Relaxed structures: P63/mmc Zr(10-10) on I4/mcm Mo5Ge3(100)

3 cells of Zr(10-10) on 1 of Mo5Ge3(100), with [0001] along [001]; the film is strained by +1.3% and −3.6% in the plane and +0.8% along its normal. The learned potential PET-MAD placed the film on the substrate, for up to three pairs of terminations. DFT then relaxed up to 6 Å on each side of the interface, with the rest of the substrate held and the rest of the film rigid, and the same atoms of each slab alone.

The interface (Ge18Mo30Zr30), relaxed in r2SCAN+rVV10:
78
Lattice="4.953 0 0 0 9.8316 0 0 0 40.96" pbc="T T F"
Mo 2.479 4.233 6.634
Mo 0.002 5.597 6.634
Ge 0.006 3.061 7.133
Ge 2.48 6.77 7.131
Mo 2.477 2.28 8.256
Mo 0.001 7.553 8.254
Ge 1.24 0 8.711
Ge 3.717 0.003 8.711
Mo 1.242 4.918 8.913
Mo 3.717 4.919 8.913
Mo 0 2.252 9.636
Mo 2.478 7.584 9.635
Ge 2.478 3.252 10.593
Ge 0.004 6.584 10.594
Mo 2.474 0.705 11.115
Mo 0.003 9.127 11.111
Mo 0 4.154 11.57
Mo 2.48 5.678 11.571
Ge 0 1.651 12.164
Ge 2.477 8.18 12.164
Mo 2.477 2.657 13.055
Mo 0 7.174 13.055
Mo 1.238 0 13.816
Mo 3.715 0 13.816
Ge 1.238 4.916 13.816
Ge 3.715 4.916 13.816
Mo 0 2.657 14.576
Mo 2.477 7.174 14.576
Ge 2.477 1.651 15.467
Ge 0 8.18 15.467
Mo 2.477 4.168 16.048
Mo 0 5.68 16.056
Mo 0 0.725 16.51
Mo 2.477 9.082 16.49
Ge 0 3.247 17.062
Ge 2.477 6.574 17.07
Mo 2.477 2.273 18.004
Mo 0 7.553 17.967
Mo 1.243 4.895 18.689
Mo 3.71 4.895 18.689
Ge 1.252 9.829 18.839
Ge 3.702 9.829 18.839
Mo 0 2.19 19.424
Mo 2.477 7.589 19.467
Ge 0 6.719 20.458
Ge 2.477 2.889 20.633
Mo 0.001 4.179 21.006
Mo 2.477 5.661 21.064
Zr 0.001 9.268 21.378
Zr 0.001 2.209 22.483
Zr 2.478 7.637 22.918
Zr 2.477 0.538 23.202
Zr 0.001 5.869 23.153
Zr 2.478 3.934 23.306
Zr 0.002 7.774 25.002
Zr 0.001 0.831 25.116
Zr 0.002 3.964 25.313
Zr 2.478 5.816 25.834
Zr 2.478 2.435 26.04
Zr 2.478 9.051 26.092
Zr 0.002 2.446 27.952
Zr 0.002 5.723 27.952
Zr 0.002 9 27.952
Zr 2.479 0.807 28.893
Zr 2.479 4.084 28.893
Zr 2.479 7.361 28.893
Zr 0 0.803 30.754
Zr 0 4.08 30.754
Zr 0 7.357 30.754
Zr 2.474 2.443 31.676
Zr 2.474 5.72 31.676
Zr 2.474 8.997 31.676
Zr 0.004 2.435 33.507
Zr 0.004 5.712 33.507
Zr 0.004 8.989 33.507
Zr 2.479 0.799 34.426
Zr 2.479 4.077 34.426
Zr 2.479 7.354 34.426

The strained slab of P63/mmc Zr(10-10) alone (Zr30), relaxed in r2SCAN+rVV10:
30
Lattice="4.953 0 0 0 9.8316 0 0 0 25.6" pbc="T T F"
Zr 0.009 2.449 6.714
Zr 0.01 5.725 6.711
Zr 0.009 9.002 6.713
Zr 2.485 0.809 7.643
Zr 2.485 4.086 7.643
Zr 2.485 7.363 7.643
Zr 0.006 0.812 9.506
Zr 0.006 4.089 9.506
Zr 0.006 7.366 9.506
Zr 2.482 2.45 10.461
Zr 2.482 5.727 10.462
Zr 2.482 9.004 10.461
Zr 0.006 2.452 12.331
Zr 0.006 5.729 12.331
Zr 0.006 9.006 12.331
Zr 2.483 0.813 13.272
Zr 2.483 4.09 13.272
Zr 2.483 7.367 13.272
Zr 0.004 0.809 15.133
Zr 0.004 4.086 15.133
Zr 0.004 7.364 15.133
Zr 2.478 2.449 16.055
Zr 2.478 5.726 16.055
Zr 2.478 9.003 16.055
Zr 0.008 2.441 17.886
Zr 0.008 5.718 17.886
Zr 0.008 8.995 17.886
Zr 2.483 0.805 18.805
Zr 2.483 4.083 18.805
Zr 2.483 7.36 18.805
